Relaxed structures: Im-3m Ta(110) on P-3m1 SnS2(0001)

8 cells of Ta(110) on 5 of SnS2(0001), with [001] along [1-100]; the film is strained by −1.7% and −3.7% in the plane and +3.1% along its normal. The learned potential PET-MAD placed the film on the substrate, for up to three pairs of terminations. DFT then relaxed up to 6 Å on each side of the interface, with the rest of the substrate held and the rest of the film rigid, and the same atoms of each slab alone.

The interface (S40Sn20Ta40), relaxed in r2SCAN+rVV10:
100
Lattice="0 6.3461 0 -9.1599 -3.1731 0 0 0 46.08" pbc="T T F"
S -7.326 -2.113 6.51
S -9.158 1.06 6.51
S -5.494 1.06 6.51
S -1.83 1.06 6.51
S -3.662 4.234 6.51
Sn -9.158 -3.17 7.975
Sn -7.326 0.003 7.975
Sn -3.662 0.003 7.975
Sn -5.494 3.176 7.975
Sn -1.83 3.176 7.975
S -5.496 -1.055 9.438
S -7.328 2.118 9.438
S -3.664 2.118 9.438
S 0 2.118 9.438
S -1.832 5.291 9.438
S -7.328 -2.115 12.435
S -5.496 1.058 12.435
S -1.832 1.058 12.435
S -3.664 4.231 12.435
S 0 4.231 12.435
Sn -7.328 0 13.899
Sn -3.664 0 13.899
Sn 0 0 13.899
Sn -5.496 3.173 13.899
Sn -1.832 3.173 13.899
S -5.496 -1.058 15.363
S -7.328 2.115 15.363
S -3.664 2.115 15.363
S 0 2.115 15.363
S -1.832 5.288 15.363
S -7.328 -2.115 18.363
S -5.496 1.058 18.363
S -1.832 1.058 18.363
S -3.664 4.231 18.363
S 0 4.231 18.363
Sn -7.328 0 19.827
Sn -3.664 0 19.827
Sn 0 0 19.827
Sn -5.496 3.173 19.827
Sn -1.832 3.173 19.827
S -5.496 -1.058 21.291
S -7.328 2.115 21.291
S -3.664 2.115 21.291
S 0 2.115 21.291
S -1.832 5.288 21.291
S -7.347 -2.102 24.045
S -5.475 1.071 24.045
S -1.832 1.119 24.12
S -3.637 4.201 24.232
S -0.027 4.201 24.227
Sn -7.249 -0.017 25.55
Sn -3.663 0.048 25.562
Sn -0.001 0.046 25.56
Sn -5.576 3.155 25.553
Sn -1.83 3.139 25.738
S -4.727 -1.587 28.438
S -8.1 -1.544 28.445
S -8.09 1.58 28.439
S -4.706 1.636 28.447
S -1.827 0.008 28.592
Ta -6.408 -1.565 30.219
Ta -8.686 0.021 30.204
Ta -4.069 0.016 30.191
Ta -6.405 1.608 30.216
Ta -8.742 3.193 30.191
Ta -4.125 3.199 30.204
Ta -1.825 1.694 30.303
Ta -1.825 4.691 30.315
Ta -8.675 -1.574 32.601
Ta -1.825 0.022 32.602
Ta -8.676 1.613 32.602
Ta -4.133 1.603 32.602
Ta -4.133 4.791 32.601
Ta -6.406 0.022 32.654
Ta -6.403 3.193 32.654
Ta -1.824 3.193 32.665
Ta -6.404 -1.565 35.031
Ta -8.694 0.021 35.031
Ta -4.114 0.021 35.031
Ta -6.404 1.608 35.031
Ta -1.824 1.608 35.031
Ta -8.694 3.194 35.031
Ta -4.114 3.194 35.031
Ta -1.824 4.781 35.031
Ta -8.693 -1.566 37.453
Ta -6.403 0.021 37.453
Ta -1.823 0.021 37.453
Ta -8.693 1.607 37.453
Ta -4.113 1.607 37.453
Ta -6.403 3.194 37.453
Ta -1.823 3.194 37.453
Ta -4.113 4.78 37.453
Ta -6.4 -1.567 39.74
Ta -8.69 0.02 39.74
Ta -4.11 0.02 39.74
Ta -6.4 1.606 39.74
Ta -1.82 1.606 39.74
Ta -8.69 3.193 39.74
Ta -4.11 3.193 39.74
Ta -1.82 4.779 39.74

The strained slab of Im-3m Ta(110) alone (Ta40), relaxed in r2SCAN+rVV10:
40
Lattice="0 6.3461 0 -9.1599 -3.1731 0 0 0 23.04" pbc="T T F"
Ta -6.406 -1.562 6.804
Ta -8.697 0.024 6.804
Ta -4.117 0.024 6.804
Ta -6.406 1.611 6.804
Ta -1.826 1.611 6.804
Ta -8.697 3.197 6.804
Ta -4.117 3.197 6.804
Ta -1.826 4.784 6.804
Ta -8.695 -1.562 9.128
Ta -6.405 0.025 9.128
Ta -1.825 0.024 9.128
Ta -8.695 1.611 9.128
Ta -4.115 1.611 9.127
Ta -6.406 3.197 9.128
Ta -1.826 3.197 9.128
Ta -4.116 4.784 9.128
Ta -6.405 -1.562 11.521
Ta -8.695 0.024 11.521
Ta -4.115 0.024 11.521
Ta -6.405 1.611 11.521
Ta -1.825 1.611 11.521
Ta -8.695 3.197 11.521
Ta -4.115 3.197 11.521
Ta -1.825 4.784 11.521
Ta -8.695 -1.563 13.943
Ta -6.405 0.024 13.943
Ta -1.825 0.024 13.943
Ta -8.695 1.61 13.943
Ta -4.115 1.61 13.943
Ta -6.405 3.197 13.943
Ta -1.825 3.197 13.943
Ta -4.115 4.783 13.943
Ta -6.401 -1.564 16.231
Ta -8.691 0.023 16.231
Ta -4.111 0.023 16.231
Ta -6.401 1.609 16.231
Ta -1.821 1.609 16.231
Ta -8.691 3.196 16.231
Ta -4.111 3.196 16.231
Ta -1.821 4.782 16.231
